Orthorhombic K2Al2Po3Te from first principles

K2Al2Po3Te was derived from NaAlPo2 (I4/mcm; itself a constructed crystal) by replacing 25% of the Po by Te in an ordered pattern, then replacing Na by K.

How was it computed?
Structure relaxed by HSE06 in our DFT code. Relaxed separately: r2SCAN (our DFT code) and r2SCAN+SOC (our DFT code).

Computing times, on virtual CPUs of a shared Intel Xeon server
Method | k-points | One run
HSE06 (our DFT code) | 4×4×4 | 2.1 min on 6 CPUs
r2SCAN (our DFT code) | 4×4×4 | 2 min on 1 CPU
r2SCAN+SOC (our DFT code) | 4×4×4 | 1.8 min on 4 CPUs
MS1 (VASP) | 4×4×4 | not given
One run is the wall time to compute the 8-atom cell from scratch, at fixed geometry with those k-points, plus any analysis of its bands, orbitals and charges, which differs between methods.

Spin-orbit coupling splits the 6p bands of Po by 2 eV or more, so the gaps, masses and densities of states of a method without it are rough.

What does the calculation predict?
Property | Method and value
Band gap (eV) | HSE06 gives 2.05, r2SCAN gives 1.76, r2SCAN+SOC gives 1.26
Formation energy (eV/atom) | HSE06 gives −0.774, r2SCAN gives −0.791, r2SCAN+SOC gives −0.705
Volume per atom (Å³) | HSE06 gives 34.71, r2SCAN gives 34.65, r2SCAN+SOC gives 34.89
Harmonic-mean electron mass (m_e) | r2SCAN gives 0.330, r2SCAN+SOC gives 0.348

In HSE06 the gap is indirect. Local-orbital LDA in the program CP2K disagrees on the volume per atom, giving 31.70 Å³.

What is known of its stability?
At 0 K, HSE06 finds no imaginary vibration at the zone centre.

Where are the atoms?
{"space_group": "Fmm2 (No. 42)", "abc_angstrom": [7.101, 12.448, 12.564], "angles": [90, 90, 90], "sites": [["K", "8b", 0.25, 0.25, 0.2502], ["Al", "8d", 0.2524, 0, 0.4984], ["Te", "4a", 0, 0, 0.84], ["Po", "4a", 0, 0, 0.1655], ["Po", "8c", 0, 0.1668, 0.4987]]}